Relaxed structures from a DFT study of the ligand transfer F* + HCl → Cl* + HF, which hands Cl to a top Ga atom (originally bonded to 3 F and 2 O) on fluorinated β-Ga2O3(010), with 11.6 F per nm²

They can include metastable forms and reference structures, such as a clean host or a free molecule. Learned potentials proposed many of the starting structures, and made any amorphous part.

A slab (F32Ga48O56), relaxed in r2SCAN+rVV10 with the first 48 atoms held:
136
Lattice="11.595 0 0 -2.9132 11.8541 0 0 0 25" pbc="T T F"
F 0.421 1.846 6.002
F 6.207 1.847 6.006
F 2.45 10.017 6.001
F 8.243 10.016 6
F 1.438 5.93 6.186
F 7.235 5.929 6.186
F 4.337 5.929 6.371
F 10.134 5.93 6.371
Ga 0.072 5.023 7.224
Ga 5.868 5.022 7.224
Ga 2.802 6.839 7.224
Ga 8.6 6.838 7.224
F 1.545 0.019 7.572
F 7.342 0.02 7.572
Ga 1.18 1.976 7.566
Ga 6.975 1.976 7.567
O 1.456 3.825 7.609
F 4.438 3.794 7.647
O 7.253 3.825 7.608
F 10.237 3.793 7.646
O 1.418 8.035 7.608
O 7.216 8.034 7.609
F -1.565 8.067 7.646
F 4.232 8.066 7.645
Ga 1.692 9.885 7.566
Ga 7.489 9.884 7.566
F 1.327 11.842 7.574
F 7.126 11.844 7.573
O 0.003 5.939 8.832
O 2.871 5.923 8.832
O 5.801 5.938 8.832
O 8.669 5.922 8.832
O 2.711 2.022 8.922
O 8.508 2.022 8.923
Ga 2.882 4.02 8.894
Ga 8.68 4.019 8.893
Ga -0.009 7.841 8.893
Ga 5.79 7.84 8.894
O 0.161 9.838 8.921
O 5.959 9.839 8.92
Ga 4.268 1.071 9.055
Ga 10.066 1.071 9.054
O 0.104 1.823 9.086
O 5.9 1.823 9.087
O 2.77 10.037 9.085
O 8.567 10.038 9.085
Ga -1.396 10.79 9.053
Ga 4.402 10.79 9.053
Ga -0.033 4.851 10.323
Ga 5.764 4.851 10.324
Ga 2.907 7.01 10.324
Ga 8.704 7.009 10.323
O 4.159 3.972 10.374
O 9.957 3.971 10.374
O -1.285 7.89 10.373
O 4.512 7.89 10.373
O 1.539 3.849 10.471
O 7.337 3.849 10.471
O 1.335 8.012 10.47
O 7.132 8.012 10.47
O 4.265 0.061 10.589
O 10.063 0.061 10.589
Ga 1.342 1.857 10.561
Ga 7.139 1.857 10.562
Ga 1.532 10.003 10.562
Ga 7.33 10.003 10.562
O -1.391 11.799 10.588
O 4.406 11.798 10.588
Ga 2.988 4.076 11.892
Ga 8.787 4.076 11.892
O 0.066 5.872 11.865
O 5.864 5.872 11.866
O 2.808 5.989 11.866
O 8.605 5.989 11.866
Ga -0.115 7.784 11.891
Ga 5.683 7.785 11.892
O 2.792 2.085 11.983
O 8.589 2.085 11.984
O 0.083 9.775 11.983
O 5.88 9.775 11.983
Ga 4.364 1.082 12.132
Ga 10.161 1.083 12.131
O 0.172 1.962 12.08
O 5.969 1.962 12.08
O 2.703 9.898 12.08
O 8.5 9.898 12.08
Ga -1.489 10.778 12.131
Ga 4.308 10.778 12.131
O 4.228 4.113 13.367
O 10.024 4.113 13.367
Ga 0.062 4.863 13.401
Ga 5.859 4.863 13.401
Ga 2.813 6.997 13.402
Ga 8.611 6.998 13.401
O -1.352 7.748 13.368
O 4.445 7.748 13.368
O 1.618 3.91 13.533
O 7.415 3.91 13.534
O 1.258 7.951 13.535
O 7.055 7.951 13.534
O 1.46 0.011 13.623
O 7.258 0.011 13.623
Ga 1.449 1.914 13.561
Ga 7.246 1.913 13.56
Ga 1.426 9.947 13.561
Ga 7.224 9.947 13.561
O 1.415 11.849 13.623
O 7.212 11.849 13.623
F -0.108 2.14 14.808
O 2.876 2.108 14.845
F 5.689 2.139 14.808
O 8.673 2.107 14.844
F 2.984 9.721 14.808
F 8.781 9.721 14.809
O -0.001 9.753 14.845
O 5.797 9.753 14.845
Ga 3.152 3.955 14.885
Ga 8.947 3.956 14.885
F 0.09 5.947 14.88
F 2.785 5.913 14.881
F 5.888 5.947 14.88
F 8.582 5.914 14.88
Ga -0.275 7.905 14.885
Ga 5.523 7.905 14.885
Ga 4.26 0.911 15.23
Ga 10.057 0.911 15.23
Ga -1.385 10.949 15.23
Ga 4.413 10.95 15.23
F 5.793 0.003 16.083
F 11.59 0.004 16.082
F 2.894 0.003 16.268
F 8.692 0.002 16.268
F 3.915 4.087 16.448
F 9.709 4.088 16.448
F -1.035 7.772 16.449
F 4.762 7.773 16.449

A slab (ClF32Ga48HO56), relaxed in r2SCAN+rVV10 with the first 48 atoms held:
138
Lattice="11.595 0 0 -2.9132 11.8541 0 0 0 25" pbc="T T F"
F 0.421 1.846 6.002
F 6.207 1.847 6.006
F 2.45 10.017 6.001
F 8.243 10.016 6
F 1.438 5.93 6.186
F 7.235 5.929 6.186
F 4.337 5.929 6.371
F 10.134 5.93 6.371
Ga 0.072 5.023 7.224
Ga 5.868 5.022 7.224
Ga 2.802 6.839 7.224
Ga 8.6 6.838 7.224
F 1.545 0.019 7.572
F 7.342 0.02 7.572
Ga 1.18 1.976 7.566
Ga 6.975 1.976 7.567
O 1.456 3.825 7.609
F 4.438 3.794 7.647
O 7.253 3.825 7.608
F 10.237 3.793 7.646
O 1.418 8.035 7.608
O 7.216 8.034 7.609
F -1.565 8.067 7.646
F 4.232 8.066 7.645
Ga 1.692 9.885 7.566
Ga 7.489 9.884 7.566
F 1.327 11.842 7.574
F 7.126 11.844 7.573
O 0.003 5.939 8.832
O 2.871 5.923 8.832
O 5.801 5.938 8.832
O 8.669 5.922 8.832
O 2.711 2.022 8.922
O 8.508 2.022 8.923
Ga 2.882 4.02 8.894
Ga 8.68 4.019 8.893
Ga -0.009 7.841 8.893
Ga 5.79 7.84 8.894
O 0.161 9.838 8.921
O 5.959 9.839 8.92
Ga 4.268 1.071 9.055
Ga 10.066 1.071 9.054
O 0.104 1.823 9.086
O 5.9 1.823 9.087
O 2.77 10.037 9.085
O 8.567 10.038 9.085
Ga -1.396 10.79 9.053
Ga 4.402 10.79 9.053
Ga -0.032 4.842 10.311
Ga 5.76 4.858 10.335
Ga 2.905 7.008 10.327
Ga 8.706 7.012 10.322
O 4.155 3.977 10.382
O 9.955 3.966 10.367
O -1.288 7.899 10.371
O 4.515 7.882 10.378
O 1.54 3.848 10.47
O 7.334 3.849 10.469
O 1.335 8.016 10.469
O 7.132 8.009 10.474
O 4.268 0.061 10.589
O 10.06 0.06 10.588
Ga 1.348 1.86 10.559
Ga 7.136 1.856 10.561
Ga 1.535 10.004 10.562
Ga 7.33 10.001 10.563
O -1.388 11.799 10.586
O 4.408 11.798 10.589
O 0.059 5.882 11.841
Ga 2.995 4.078 11.915
Ga 8.773 4.077 11.874
O 5.864 5.859 11.89
O 2.801 5.993 11.871
O 8.608 5.99 11.866
Ga -0.117 7.791 11.886
Ga 5.685 7.772 11.897
O 2.796 2.081 11.979
O 8.588 2.083 11.991
O 0.085 9.777 11.986
O 5.883 9.769 11.987
Ga 4.368 1.083 12.132
Ga 10.166 1.084 12.127
O 0.177 1.957 12.074
O 5.971 1.967 12.08
O 2.708 9.902 12.081
O 8.502 9.904 12.081
Ga -1.486 10.782 12.129
Ga 4.315 10.778 12.133
O 10.034 4.099 13.325
O 4.187 4.13 13.409
Ga 5.829 4.841 13.438
Ga 0.069 4.856 13.355
Ga 2.82 6.992 13.41
Ga 8.613 6.988 13.406
O 4.451 7.747 13.375
O -1.356 7.754 13.368
O 1.613 3.908 13.512
O 7.415 3.914 13.538
O 1.264 7.954 13.535
O 7.07 7.955 13.544
O 1.463 0.015 13.62
O 7.271 0.016 13.624
Ga 1.464 1.918 13.552
Ga 7.252 1.918 13.562
Ga 7.229 9.947 13.561
Ga 1.432 9.95 13.561
O 1.421 11.85 13.624
O 7.207 11.851 13.621
F -0.114 2.135 14.786
O 2.883 2.107 14.84
F 5.718 2.123 14.794
Ga 8.985 3.954 14.846
F 0.078 5.945 14.83
F 2.989 9.722 14.81
F 8.789 9.734 14.82
O 0.003 9.757 14.848
O 5.802 9.755 14.848
O 8.678 2.127 14.883
F 2.795 5.937 14.909
F 8.625 5.884 14.896
F 5.94 5.97 14.884
Ga -0.262 7.91 14.874
Ga 5.53 7.906 14.891
Ga 3.087 3.968 14.976
Ga 4.271 0.927 15.225
Ga 10.063 0.905 15.228
Ga 4.415 10.95 15.229
Ga -1.373 10.963 15.229
F -0.003 0.019 16.089
F 5.797 0.003 16.085
F 2.9 0.009 16.27
F 8.695 0.006 16.269
F 4.257 4.042 16.294
F 9.997 4.088 16.313
F -0.973 7.724 16.457
F 4.78 7.78 16.462
H 0.08 4.138 16.578
Cl 1.342 4.072 16.96

A slab (ClF32Ga48HO56), relaxed in r2SCAN+rVV10 with the first 48 atoms held:
138
Lattice="11.595 0 0 -2.9132 11.8541 0 0 0 25" pbc="T T F"
F 0.421 1.846 6.002
F 6.207 1.847 6.006
F 2.45 10.017 6.001
F 8.243 10.016 6
F 1.438 5.93 6.186
F 7.235 5.929 6.186
F 4.337 5.929 6.371
F 10.134 5.93 6.371
Ga 0.072 5.023 7.224
Ga 5.868 5.022 7.224
Ga 2.802 6.839 7.224
Ga 8.6 6.838 7.224
F 1.545 0.019 7.572
F 7.342 0.02 7.572
Ga 1.18 1.976 7.566
Ga 6.975 1.976 7.567
O 1.456 3.825 7.609
F 4.438 3.794 7.647
O 7.253 3.825 7.608
F 10.237 3.793 7.646
O 1.418 8.035 7.608
O 7.216 8.034 7.609
F -1.565 8.067 7.646
F 4.232 8.066 7.645
Ga 1.692 9.885 7.566
Ga 7.489 9.884 7.566
F 1.327 11.842 7.574
F 7.126 11.844 7.573
O 0.003 5.939 8.832
O 2.871 5.923 8.832
O 5.801 5.938 8.832
O 8.669 5.922 8.832
O 2.711 2.022 8.922
O 8.508 2.022 8.923
Ga 2.882 4.02 8.894
Ga 8.68 4.019 8.893
Ga -0.009 7.841 8.893
Ga 5.79 7.84 8.894
O 0.161 9.838 8.921
O 5.959 9.839 8.92
Ga 4.268 1.071 9.055
Ga 10.066 1.071 9.054
O 0.104 1.823 9.086
O 5.9 1.823 9.087
O 2.77 10.037 9.085
O 8.567 10.038 9.085
Ga -1.396 10.79 9.053
Ga 4.402 10.79 9.053
Ga -0.033 4.847 10.318
Ga 5.762 4.855 10.331
Ga 2.906 7.009 10.325
Ga 8.706 7.011 10.322
O 4.156 3.975 10.379
O 9.955 3.969 10.372
O -1.287 7.895 10.372
O 4.515 7.885 10.376
O 1.539 3.849 10.471
O 7.335 3.85 10.47
O 1.334 8.013 10.47
O 7.132 8.011 10.472
O 4.266 0.06 10.588
O 10.062 0.061 10.589
Ga 1.344 1.86 10.56
Ga 7.139 1.857 10.56
Ga 1.533 10.002 10.561
Ga 7.331 10.003 10.562
O -1.389 11.8 10.587
O 4.406 11.798 10.588
Ga 2.991 4.078 11.905
Ga 8.779 4.078 11.886
O 0.06 5.876 11.856
O 5.862 5.864 11.881
O 2.803 5.992 11.868
O 8.607 5.99 11.864
Ga -0.117 7.787 11.889
Ga 5.686 7.778 11.894
O 2.794 2.083 11.983
O 8.588 2.084 11.984
O 0.085 9.776 11.984
O 5.883 9.773 11.985
Ga 4.366 1.083 12.129
Ga 10.163 1.084 12.13
O 0.174 1.961 12.078
O 5.97 1.965 12.078
O 2.706 9.897 12.078
O 8.503 9.903 12.08
Ga -1.486 10.781 12.13
Ga 4.311 10.776 12.129
O 4.199 4.124 13.395
O 10.022 4.105 13.353
Ga 5.838 4.85 13.423
Ga 0.058 4.856 13.381
Ga 2.817 6.996 13.404
Ga 8.612 6.994 13.401
O -1.355 7.757 13.367
O 4.448 7.751 13.371
O 1.613 3.91 13.519
O 7.411 3.912 13.539
O 1.262 7.952 13.536
O 7.063 7.956 13.536
O 1.465 0.017 13.621
O 7.264 0.011 13.619
Ga 1.457 1.919 13.557
Ga 7.251 1.914 13.557
Ga 1.43 9.946 13.559
Ga 7.228 9.947 13.56
O 1.419 11.847 13.619
O 7.214 11.85 13.623
F -0.108 2.14 14.8
O 2.886 2.11 14.846
F 5.708 2.125 14.798
F 2.988 9.723 14.808
F 8.786 9.728 14.816
O 0.001 9.757 14.845
O 8.674 2.109 14.851
Ga 3.104 3.965 14.937
Ga 8.955 3.954 14.876
F 2.806 5.931 14.901
F 8.602 5.91 14.885
F 0.079 5.951 14.85
F 5.918 5.966 14.881
Ga -0.27 7.908 14.88
Ga 5.527 7.906 14.886
O 5.802 9.753 14.85
Ga 4.271 0.917 15.22
Ga 10.061 0.913 15.228
Ga -1.378 10.958 15.228
Ga 4.418 10.952 15.227
F 0.003 0.014 16.087
F 5.799 0.002 16.085
F 2.905 0.008 16.269
F 8.698 0.005 16.27
F 4.213 4.067 16.327
F 9.785 4.08 16.413
F -0.976 7.755 16.468
F 4.768 7.771 16.454
Cl 1.364 4.113 16.991
H 2.551 4.201 17.502

A slab (ClF31Ga48O56), relaxed in r2SCAN+rVV10 with the first 48 atoms held:
136
Lattice="11.595 0 0 -2.9132 11.8541 0 0 0 25" pbc="T T F"
F 0.421 1.846 6.002
F 6.207 1.847 6.006
F 2.45 10.017 6.001
F 8.243 10.016 6
F 1.438 5.93 6.186
F 7.235 5.929 6.186
F 4.337 5.929 6.371
F 10.134 5.93 6.371
Ga 0.072 5.023 7.224
Ga 5.868 5.022 7.224
Ga 2.802 6.839 7.224
Ga 8.6 6.838 7.224
F 1.545 0.019 7.572
F 7.342 0.02 7.572
Ga 1.18 1.976 7.566
Ga 6.975 1.976 7.567
O 1.456 3.825 7.609
F 4.438 3.794 7.647
O 7.253 3.825 7.608
F 10.237 3.793 7.646
O 1.418 8.035 7.608
O 7.216 8.034 7.609
F -1.565 8.067 7.646
F 4.232 8.066 7.645
Ga 1.692 9.885 7.566
Ga 7.489 9.884 7.566
F 1.327 11.842 7.574
F 7.126 11.844 7.573
O 0.003 5.939 8.832
O 2.871 5.923 8.832
O 5.801 5.938 8.832
O 8.669 5.922 8.832
O 2.711 2.022 8.922
O 8.508 2.022 8.923
Ga 2.882 4.02 8.894
Ga 8.68 4.019 8.893
Ga -0.009 7.841 8.893
Ga 5.79 7.84 8.894
O 0.161 9.838 8.921
O 5.959 9.839 8.92
Ga 4.268 1.071 9.055
Ga 10.066 1.071 9.054
O 0.104 1.823 9.086
O 5.9 1.823 9.087
O 2.77 10.037 9.085
O 8.567 10.038 9.085
Ga -1.396 10.79 9.053
Ga 4.402 10.79 9.053
Ga 5.764 4.848 10.322
Ga -0.036 4.851 10.323
Ga 2.907 7.013 10.322
Ga 8.707 7.01 10.323
O 4.157 3.971 10.375
O 9.956 3.968 10.373
O -1.285 7.893 10.373
O 4.514 7.891 10.374
O 7.334 3.844 10.472
O 1.539 3.851 10.469
O 1.337 8.017 10.471
O 7.133 8.011 10.469
O 4.262 0.066 10.595
O 10.063 0.058 10.585
Ga 1.343 1.86 10.559
Ga 7.139 1.852 10.563
Ga 1.533 10.009 10.563
Ga 7.329 10.001 10.559
O -1.392 11.802 10.585
O 4.409 11.793 10.594
Ga 2.983 4.081 11.891
Ga 8.783 4.069 11.891
O 0.063 5.878 11.861
O 5.863 5.866 11.865
O 2.808 5.995 11.866
O 8.608 5.983 11.861
Ga -0.112 7.792 11.891
Ga 5.688 7.78 11.89
O 2.79 2.086 11.989
O 8.588 2.08 11.985
O 0.084 9.781 11.985
O 5.882 9.774 11.988
Ga 4.361 1.08 12.146
Ga 10.16 1.08 12.125
O 5.975 1.943 12.084
O 0.166 1.968 12.072
O 2.697 9.917 12.084
O 8.506 9.892 12.072
Ga -1.488 10.781 12.125
Ga 4.311 10.78 12.146
O 4.221 4.113 13.367
O 10.021 4.114 13.367
Ga 0.054 4.874 13.398
Ga 5.858 4.852 13.398
Ga 2.814 7.009 13.398
Ga 8.618 6.987 13.398
O -1.349 7.747 13.367
O 4.451 7.748 13.367
Ga 1.435 1.921 13.55
O 1.612 3.925 13.52
O 7.413 3.903 13.534
O 7.06 7.936 13.52
O 1.259 7.958 13.534
Ga 7.236 9.94 13.549
O 1.453 0.015 13.614
Ga 7.242 1.901 13.571
Ga 1.429 9.96 13.571
O 7.218 11.846 13.613
O 4.315 0.011 13.658
O 4.356 11.849 13.658
F 5.671 2.121 14.779
O 8.671 2.1 14.85
F -0.108 2.157 14.801
F 3 9.739 14.78
F 8.778 9.703 14.802
O 0 9.761 14.849
O 2.83 2.136 14.856
Ga 8.944 3.948 14.885
Ga 3.135 3.979 14.88
F 2.783 5.926 14.883
F 5.889 5.935 14.883
F 8.581 5.909 14.88
F 0.091 5.952 14.88
Ga -0.272 7.913 14.885
Ga 5.538 7.882 14.879
O 5.842 9.725 14.855
Ga 10.08 0.919 15.22
Ga -1.409 10.941 15.219
Ga 4.177 0.941 15.261
Ga 4.494 10.918 15.26
F 11.588 0.003 16.068
F 2.761 0.029 16.281
F 5.906 11.832 16.281
F 3.923 4.085 16.434
F 9.71 4.087 16.446
F -1.037 7.775 16.446
F 4.752 7.778 16.434
Cl 5.79 0.004 16.692
